Relaxed structures: Fm-3m MgSe(100) on Pm-3m BaSnO3(100)

5 cells of MgSe(100) on 4 of BaSnO3(100), with [031] along [010]; the film is strained by −4.3% and −4.3% in the plane and +2.8% along its normal. The learned potential PET-MAD placed the film on the substrate, for up to three pairs of terminations. DFT then relaxed up to 6 Å on each side of the interface, with the rest of the substrate held and the rest of the film rigid, and the same atoms of each slab alone.

The interface (20 Ba, 35 Mg, 60 O, 35 Se and 20 Sn atoms), relaxed in r2SCAN+rVV10:
170
Lattice="8.2465 0 0 0 8.2465 0 0 0 51.84" pbc="T T F"
O 2.059 2.06 6.711
O 6.182 2.06 6.711
O 2.059 6.183 6.711
O 6.182 6.183 6.711
Ba 0.001 4.122 6.835
Ba 4.125 4.122 6.835
Ba 0.001 8.245 6.835
Ba 4.125 8.245 6.835
Sn 2.061 2.059 8.75
Sn 6.184 2.059 8.75
Sn 2.061 6.183 8.75
Sn 6.184 6.183 8.75
O 0 2.06 8.771
O 4.123 2.06 8.771
O 2.062 4.122 8.771
O 6.185 4.122 8.771
O 0 6.183 8.771
O 4.123 6.183 8.771
O 2.062 8.245 8.771
O 6.185 8.245 8.771
O 2.061 2.062 10.82
O 6.184 2.062 10.82
Ba 4.121 4.12 10.849
Ba 8.244 4.12 10.849
O 2.061 6.185 10.82
O 6.184 6.185 10.82
Ba 4.121 8.244 10.849
Ba 8.244 8.244 10.849
O 2.062 0 12.884
O 6.185 0 12.884
O 0 2.062 12.884
Sn 2.062 2.062 12.884
O 4.123 2.062 12.884
Sn 6.185 2.062 12.884
O 2.062 4.123 12.884
O 6.185 4.123 12.884
O 0 6.185 12.884
Sn 2.062 6.185 12.884
O 4.123 6.185 12.884
Sn 6.185 6.185 12.884
Ba 0 0 14.945
Ba 4.123 0 14.945
O 2.062 2.062 14.945
O 6.185 2.062 14.945
Ba 0 4.123 14.945
Ba 4.123 4.123 14.945
O 2.062 6.185 14.945
O 6.185 6.185 14.945
O 2.062 0 17.007
O 6.185 0 17.007
O 0 2.062 17.007
Sn 2.062 2.062 17.007
O 4.123 2.062 17.007
Sn 6.185 2.062 17.007
O 2.062 4.123 17.007
O 6.185 4.123 17.007
O 0 6.185 17.007
Sn 2.062 6.185 17.007
O 4.123 6.185 17.007
Sn 6.185 6.185 17.007
Ba 0 0 19.069
Ba 4.123 0 19.069
O 2.062 2.062 19.069
O 6.185 2.062 19.069
Ba 0 4.123 19.069
Ba 4.123 4.123 19.069
O 2.062 6.185 19.069
O 6.185 6.185 19.069
O 6.175 0.02 21.059
O 0.004 2.052 21.095
Sn 2.047 2.066 21.148
Sn 6.196 2.066 21.145
O 2.048 4.107 21.087
O 0.008 6.197 21.123
Sn 2.06 6.168 21.125
O 4.12 6.169 21.084
Sn 6.19 6.2 21.107
O 2.06 0.002 21.18
O 4.115 2.084 21.18
O 6.2 4.127 21.16
Ba 4.143 0.001 23.077
O 6.182 6.349 23.118
Ba 8.246 0.019 23.242
O 6.302 2.006 23.231
Ba 4.119 4.117 23.197
Ba 8.216 4.118 23.163
O 2.098 6.048 23.175
O 1.928 2.121 23.281
O 6.143 4.215 24.886
O 0.021 6.155 24.996
O 4.116 1.803 25.134
Sn 6.229 6.219 25.148
O 4.153 6.389 25.122
Sn 2.047 6.101 25.219
O 6.012 0.028 25.316
Sn 6.158 2.192 25.339
O 2.192 8.136 25.275
Sn 2.054 2.023 25.353
O 2.489 4.11 25.546
O 8.243 2.165 25.644
Mg 4.138 8.215 26.241
Mg 3.239 4.081 27.55
Mg 8.194 2.228 27.819
Se 5.712 3.05 27.845
Se 2.491 1.571 27.938
Se 0.782 4.806 28.144
Se 7.383 7.981 28.149
Se 4.047 6.455 28.208
Mg 6.563 5.543 28.493
Mg 1.547 7.298 28.519
Mg 7.295 8.089 30.827
Se 8.208 2.292 30.873
Mg 0.834 4.743 30.929
Se 3.297 3.944 30.981
Mg 4.066 6.432 31.017
Se 4.854 0.637 31.076
Se 6.552 5.533 31.064
Se 1.576 7.28 31.098
Mg 2.438 1.525 31.186
Mg 5.721 3.035 31.152
Mg 4.897 0.639 33.842
Se 2.423 1.464 33.842
Mg 8.196 2.288 33.842
Se 5.722 3.113 33.842
Mg 3.248 3.938 33.842
Se 0.774 4.762 33.842
Mg 6.546 5.587 33.842
Se 4.072 6.412 33.842
Mg 1.598 7.236 33.842
Se 7.371 8.061 33.842
Se 4.897 0.639 36.643
Mg 2.423 1.464 36.643
Se 8.196 2.288 36.643
Mg 5.722 3.113 36.643
Se 3.248 3.938 36.643
Mg 0.774 4.762 36.643
Se 6.546 5.587 36.643
Mg 4.072 6.412 36.643
Se 1.598 7.236 36.643
Mg 7.371 8.061 36.643
Mg 4.897 0.639 39.444
Se 2.423 1.464 39.444
Mg 8.196 2.288 39.444
Se 5.722 3.113 39.444
Mg 3.248 3.938 39.444
Se 0.774 4.762 39.444
Mg 6.546 5.587 39.444
Se 4.072 6.412 39.444
Mg 1.598 7.236 39.444
Se 7.371 8.061 39.444
Se 4.893 0.635 42.2
Se 8.191 2.285 42.2
Se 3.244 3.934 42.2
Se 6.542 5.583 42.2
Se 1.594 7.233 42.2
Mg 2.419 1.461 42.34
Mg 5.718 3.11 42.34
Mg 0.77 4.76 42.34
Mg 4.068 6.409 42.34
Mg 7.367 8.058 42.34
Mg 4.892 0.634 44.868
Mg 8.191 2.283 44.868
Mg 3.243 3.933 44.868
Mg 6.541 5.582 44.868
Mg 1.593 7.231 44.868
Se 2.419 1.458 45.132
Se 5.717 3.107 45.132
Se 0.769 4.756 45.132
Se 4.068 6.406 45.132
Se 7.367 8.055 45.132

The strained slab of Fm-3m MgSe(100) alone (35 Mg and 35 Se atoms), relaxed in r2SCAN+rVV10:
70
Lattice="8.2465 0 0 0 8.2465 0 0 0 30.24" pbc="T T F"
Se 2.428 1.48 6.608
Se 5.727 3.129 6.608
Se 0.779 4.778 6.608
Se 4.078 6.427 6.608
Se 7.376 8.077 6.608
Mg 4.902 0.655 6.888
Mg 8.201 2.304 6.888
Mg 3.253 3.954 6.887
Mg 6.552 5.603 6.887
Mg 1.604 7.252 6.887
Mg 2.429 1.48 9.424
Mg 5.727 3.13 9.425
Mg 0.779 4.779 9.426
Mg 4.078 6.428 9.426
Mg 7.377 8.078 9.426
Se 4.903 0.656 9.546
Se 8.201 2.305 9.546
Se 3.253 3.954 9.545
Se 6.552 5.604 9.545
Se 1.604 7.253 9.545
Mg 4.902 0.656 12.318
Se 2.429 1.481 12.318
Mg 8.201 2.306 12.318
Se 5.727 3.13 12.318
Mg 3.253 3.955 12.318
Se 0.779 4.78 12.318
Mg 6.552 5.604 12.318
Se 4.078 6.429 12.318
Mg 1.604 7.253 12.318
Se 7.376 8.078 12.318
Se 4.902 0.656 15.119
Mg 2.429 1.481 15.119
Se 8.201 2.306 15.119
Mg 5.727 3.13 15.119
Se 3.253 3.955 15.119
Mg 0.779 4.78 15.119
Se 6.552 5.604 15.119
Mg 4.078 6.429 15.119
Se 1.604 7.253 15.119
Mg 7.376 8.078 15.119
Mg 4.902 0.656 17.92
Se 2.429 1.481 17.92
Mg 8.201 2.306 17.92
Se 5.727 3.13 17.92
Mg 3.253 3.955 17.92
Se 0.779 4.78 17.92
Mg 6.552 5.604 17.92
Se 4.078 6.429 17.92
Mg 1.604 7.253 17.92
Se 7.376 8.078 17.92
Se 4.898 0.653 20.676
Se 8.197 2.302 20.676
Se 3.249 3.951 20.676
Se 6.548 5.601 20.676
Se 1.6 7.25 20.676
Mg 2.424 1.478 20.816
Mg 5.723 3.128 20.816
Mg 0.775 4.777 20.816
Mg 4.074 6.426 20.816
Mg 7.372 8.076 20.816
Mg 4.897 0.651 23.344
Mg 8.196 2.301 23.344
Mg 3.248 3.95 23.344
Mg 6.547 5.599 23.344
Mg 1.599 7.249 23.344
Se 2.424 1.475 23.609
Se 5.723 3.124 23.609
Se 0.775 4.774 23.609
Se 4.073 6.423 23.609
Se 7.372 8.072 23.609

The interface (20 Ba, 35 Mg, 60 O, 35 Se and 20 Sn atoms), relaxed in r2SCAN+rVV10:
170
Lattice="8.2465 0 0 0 8.2465 0 0 0 51.84" pbc="T T F"
Sn 2.06 2.06 6.602
O 4.122 2.059 6.583
Sn 6.183 2.06 6.602
O 8.245 2.059 6.583
O 2.064 4.122 6.583
O 6.187 4.122 6.583
Sn 2.06 6.184 6.602
O 4.122 6.182 6.583
Sn 6.183 6.184 6.602
O 8.245 6.182 6.583
O 2.064 8.245 6.583
O 6.187 8.245 6.583
O 2.062 2.061 8.628
O 6.185 2.061 8.628
Ba 4.122 4.12 8.575
Ba 8.245 4.12 8.575
O 2.062 6.184 8.628
O 6.185 6.184 8.628
Ba 4.122 8.243 8.575
Ba 8.245 8.243 8.575
O 0.001 2.061 10.684
Sn 2.062 2.06 10.69
O 4.124 2.061 10.684
Sn 6.186 2.06 10.69
O 2.064 4.122 10.685
O 6.187 4.122 10.685
O 0.001 6.184 10.684
Sn 2.062 6.183 10.69
O 4.124 6.184 10.684
Sn 6.186 6.183 10.69
O 2.064 8.245 10.685
O 6.187 8.245 10.685
Ba 0 0 12.745
Ba 4.123 0 12.745
O 2.062 2.062 12.745
O 6.185 2.062 12.745
Ba 0 4.123 12.745
Ba 4.123 4.123 12.745
O 2.062 6.185 12.745
O 6.185 6.185 12.745
O 2.062 0 14.806
O 6.185 0 14.806
O 0 2.062 14.806
Sn 2.062 2.062 14.806
O 4.123 2.062 14.806
Sn 6.185 2.062 14.806
O 2.062 4.123 14.806
O 6.185 4.123 14.806
O 0 6.185 14.806
Sn 2.062 6.185 14.806
O 4.123 6.185 14.806
Sn 6.185 6.185 14.806
Ba 0 0 16.868
Ba 4.123 0 16.868
O 2.062 2.062 16.868
O 6.185 2.062 16.868
Ba 0 4.123 16.868
Ba 4.123 4.123 16.868
O 2.062 6.185 16.868
O 6.185 6.185 16.868
O 2.062 0 18.93
O 6.185 0 18.93
O 0 2.062 18.93
Sn 2.062 2.062 18.93
O 4.123 2.062 18.93
Sn 6.185 2.062 18.93
O 2.062 4.123 18.93
O 6.185 4.123 18.93
O 0 6.185 18.93
Sn 2.062 6.185 18.93
O 4.123 6.185 18.93
Sn 6.185 6.185 18.93
O 2.061 2.061 20.995
O 6.186 2.063 20.964
Ba 0.008 4.132 20.972
Ba 4.114 4.131 20.971
O 2.062 6.186 20.998
O 6.185 6.184 20.995
Ba 0.009 8.239 20.972
Ba 4.115 8.237 20.972
O 0.006 2.069 22.99
O 4.118 2.054 22.987
Sn 6.185 2.062 23.003
O 6.178 4.129 22.99
O 6.192 8.241 22.987
Sn 2.062 2.061 23.065
O 2.063 4.15 23.091
O 0.027 6.183 23.094
Sn 2.062 6.184 23.108
O 4.096 6.187 23.093
Sn 6.185 6.185 23.065
O 2.059 8.219 23.095
Ba 8.157 0.022 24.988
Ba 4.147 0.087 24.987
O 6.184 2.06 25.013
Ba 8.224 4.035 24.987
Ba 4.21 4.099 24.986
O 2.064 2.064 25.072
O 6.185 6.189 25.072
O 2.062 6.181 25.32
Mg 2.063 6.178 27.269
Se 4.497 5.325 28.25
Se 2.914 0.362 28.25
Se 6.187 2.051 28.327
Se 1.214 3.742 28.25
Se 7.877 7.025 28.25
Mg 0.451 1.264 28.633
Mg 3.677 2.841 28.631
Mg 6.976 4.561 28.633
Mg 5.399 7.787 28.631
Mg 2.892 0.336 31.131
Mg 6.187 2.051 31.122
Mg 1.236 3.768 31.129
Mg 4.471 5.347 31.131
Mg 7.903 7.002 31.13
Se 0.435 1.262 31.233
Se 3.693 2.841 31.232
Se 6.977 4.546 31.233
Se 5.398 7.803 31.232
Se 2.064 6.175 31.297
Se 2.889 0.402 34.019
Mg 0.415 1.226 34.019
Se 6.188 2.051 34.019
Mg 3.713 2.876 34.019
Se 1.24 3.7 34.019
Mg 7.012 4.525 34.019
Se 4.538 5.35 34.019
Mg 2.064 6.174 34.019
Se 7.837 6.999 34.019
Mg 5.363 7.824 34.019
Mg 2.889 0.402 36.82
Se 0.415 1.226 36.82
Mg 6.188 2.051 36.82
Se 3.713 2.876 36.82
Mg 1.24 3.7 36.82
Se 7.012 4.525 36.82
Mg 4.538 5.35 36.82
Se 2.064 6.174 36.82
Mg 7.837 6.999 36.82
Se 5.363 7.824 36.82
Se 2.889 0.402 39.621
Mg 0.415 1.226 39.621
Se 6.188 2.051 39.621
Mg 3.713 2.876 39.621
Se 1.24 3.7 39.621
Mg 7.012 4.525 39.621
Se 4.538 5.35 39.621
Mg 2.064 6.174 39.621
Se 7.837 6.999 39.621
Mg 5.363 7.824 39.621
Se 0.411 1.223 42.377
Se 3.709 2.872 42.377
Se 7.008 4.521 42.377
Se 2.06 6.171 42.377
Se 5.359 7.82 42.377
Mg 2.885 0.399 42.517
Mg 6.183 2.049 42.517
Mg 1.235 3.698 42.517
Mg 4.534 5.347 42.517
Mg 7.833 6.996 42.517
Mg 0.41 1.222 45.045
Mg 3.708 2.871 45.045
Mg 7.007 4.52 45.045
Mg 2.059 6.17 45.045
Mg 5.358 7.819 45.045
Se 2.885 0.396 45.31
Se 6.183 2.045 45.31
Se 1.235 3.695 45.31
Se 4.534 5.344 45.31
Se 7.832 6.993 45.31
